Crystal record: FrCuO (Cmcm)

The starting structure is a guess, made by putting other elements into another crystal's structure, with its cell estimated from like compounds, by learned potentials and a fit to DFT's volumes.

Method
HSE06: hybrid DFT (our DFT code), gave the structure
r2SCAN: meta-GGA DFT (our DFT code), relaxed for itself
HISS+SOC: hybrid DFT (our DFT code), at the HSE06 geometry
PET-MAD-S 1.6: machine-learned potential, relaxed for itself

Computing times, on virtual CPUs of a shared AMD EPYC server
Method | k-points | One run
HSE06 (our DFT code) | 5×5×5 | 44 s on 4 CPUs
HSE06 (VASP) | 3×3×3 | not given
r2SCAN (our DFT code) | 5×5×5 | 52 s on 1 CPU
MS0 (VASP) | 5×5×5 | not given
r2SCAN+D4 (our DFT code) | 5×5×5 | 33 s on 1 CPU
HISS+SOC (our DFT code) | 3×3×3 | 6.4 min on 2 CPUs
PET-MAD-S 1.6 | n/a | under 1 s on 1 CPU
One run is the wall time to compute the 6-atom cell from scratch, at fixed geometry with those k-points, plus any analysis of its bands, orbitals and charges, which differs between methods. Semilocal runs correct the energies, forces and stresses of HSE06 (VASP) and HISS+SOC (our DFT code) for a coarse k-mesh, and a single run's time leaves them out.

HISS is a doubly range-separated hybrid on PBE, with exact exchange only at middle range.

Properties
Property | Method and value
Band gap (eV) | HSE06 gives 2.08, r2SCAN gives 1.04, HISS+SOC gives 2.49
Formation energy (eV/atom) | HSE06 gives −0.929, r2SCAN gives −1.026
Volume per atom (Å³) | HSE06 gives 28.08, r2SCAN gives 27.14, PET-MAD-S 1.6 gives 27.73
Bulk modulus (GPa) | PET-MAD-S 1.6 gives 20
Harmonic-mean electron mass (m_e) | r2SCAN gives 0.611, HISS+SOC gives 0.756
Harmonic-mean hole mass (m_e) | r2SCAN gives 0.79, HISS+SOC gives 0.92
Shear modulus (GPa) | PET-MAD-S 1.6 gives 10
Debye temperature from elasticity (K) | PET-MAD-S 1.6 gives 138

In HSE06 the gap is nearly direct; the valence edge is mainly Cu d. LDA in the program VASP disagrees on the harmonic-mean hole mass, giving 2.23 m_e.

Stability
At 0 K, PBEsol in our DFT code finds no imaginary vibration at the zone centre.

Structure
The crystal is orthorhombic, Cmcm (No. 63), with a = 6.078 Å, b = 10.707 Å, c = 5.179 Å. Its sites are O 4c (0, 0.1193, 1/4); Cu 4a (0, 0, 0); Fr 4c (0, 0.6878, 1/4).